Relaxed structures: In0.375Al0.625P/MgS0.6875Se0.3125 on GaAs(110)

Each layer is strained to the substrate's lattice, and an alloy is one quasirandom cell.

A superlattice of the two layers (Al20In12Mg32P32S22Se10), relaxed in r2SCAN:
128
Lattice="7.9917 0 0 0 11.302 0 0 0 32.2675" pbc="T T T"
P 2.001 4.246 0.879
P 5.873 9.885 1.028
Al 4.015 0.011 1.056
P 5.996 4.157 1.099
In 7.979 5.691 1.082
P 2.116 9.923 1.065
In 4.01 5.673 1.191
In 7.971 11.258 1.164
P 7.991 7.395 2.949
P 4.098 1.395 2.997
In 2.033 2.88 2.982
Al 5.962 8.649 3.026
P 7.895 1.517 3.147
Al 5.959 2.883 3.078
P 4.003 7.284 3.135
Al 2.035 8.661 3.059
P 2.1 4.468 4.945
Al 4.027 0.052 4.973
Al 7.961 0.063 5.004
P 5.875 4.297 5.014
Al 4.023 5.814 5.001
In 7.949 5.817 4.953
P 5.996 9.996 4.989
P 1.997 10.051 5.011
P 4.095 1.392 6.944
P 7.891 1.503 6.864
In 2.03 2.879 6.903
Al 5.959 2.879 6.945
P 4.006 7.269 6.866
P 7.984 7.377 6.947
Al 2.028 8.637 6.945
Al 5.966 8.626 6.933
Al 4.025 0.049 8.92
In 7.962 0.052 8.948
P 5.989 4.172 8.947
P 1.993 4.344 8.937
In 4.032 5.803 8.949
In 7.947 5.804 8.935
P 2.106 9.943 8.944
P 5.882 9.894 8.934
P 4.098 1.377 10.897
Al 5.96 2.87 10.944
P 7.984 7.386 10.912
Al 2.031 8.642 10.949
Al 5.965 8.632 10.94
P 7.891 1.491 11.036
In 2.033 2.865 10.959
P 4.008 7.271 11.026
Al 4.029 0.054 12.88
Al 7.958 0.067 12.917
P 5.881 4.304 12.87
P 2.098 4.482 12.901
Al 4.026 5.828 12.908
In 7.947 5.823 12.902
P 1.996 10.045 12.901
P 5.997 9.988 12.897
P 4.102 1.416 14.809
P 7.882 1.462 14.815
In 2.012 2.809 14.763
Al 5.972 2.841 14.754
P 3.996 7.217 14.816
Al 5.987 8.51 14.758
Al 2.009 8.552 14.774
P 0.005 7.285 14.958
S 5.989 4.119 16.711
Mg 4 5.611 16.742
Mg 7.982 5.609 16.82
S 2.009 9.784 16.768
Se 5.982 9.779 16.844
Mg 0.048 11.291 16.816
Mg 3.947 0.003 16.863
S 1.998 4.208 16.916
S 0.01 1.37 18.828
Mg 5.996 2.755 18.801
S 3.989 6.872 18.831
Mg 1.998 8.283 18.754
S 3.985 1.373 18.89
Mg 1.994 2.777 18.893
S 0.007 6.872 18.916
Mg 5.992 8.232 18.87
Mg 3.991 5.494 20.833
Se 2.008 9.755 20.843
Mg 0.006 11.29 20.826
Mg 3.988 0.034 20.942
S 1.994 4.119 20.921
S 5.999 4.107 20.86
Se 5.983 9.777 20.878
Mg 0.005 5.529 20.954
Se 0.007 1.342 22.97
S 3.989 1.347 23.01
Mg 2.057 2.82 22.983
Mg 5.936 2.813 22.96
S 0.015 6.887 22.998
Se 3.983 6.884 22.961
Mg 6.055 8.333 22.965
Mg 1.94 8.392 23.007
S 1.997 4.123 25.043
S 5.998 4.111 25.039
Mg 7.99 5.523 25.037
S 2.006 9.768 25.034
Mg 4.001 5.49 25.083
Se 5.987 9.766 25.052
Mg 0.058 11.225 25.085
Mg 3.939 11.273 25.058
S 0.01 1.367 27.045
Mg 2.002 8.305 27.007
S 3.988 1.35 27.104
Mg 5.995 2.745 27.074
Mg 2 2.758 27.061
S 0.016 6.868 27.082
S 3.984 6.881 27.071
Mg 5.995 8.245 27.083
Mg 0.006 11.274 29.027
S 2.001 4.103 29.09
S 5.992 4.095 29.13
Mg 0.004 5.524 29.144
Mg 3.995 5.488 29.067
Se 2.009 9.766 29.089
Se 5.988 9.782 29.096
Mg 3.995 0.014 29.171
Se 4.007 6.966 31.139
S 7.989 6.989 31.127
Se 7.986 1.355 31.158
Mg 2.073 2.796 31.15
Mg 5.923 2.828 31.243
S 4.004 1.268 31.326
Mg 1.953 8.459 31.283
Mg 6.048 8.455 31.254
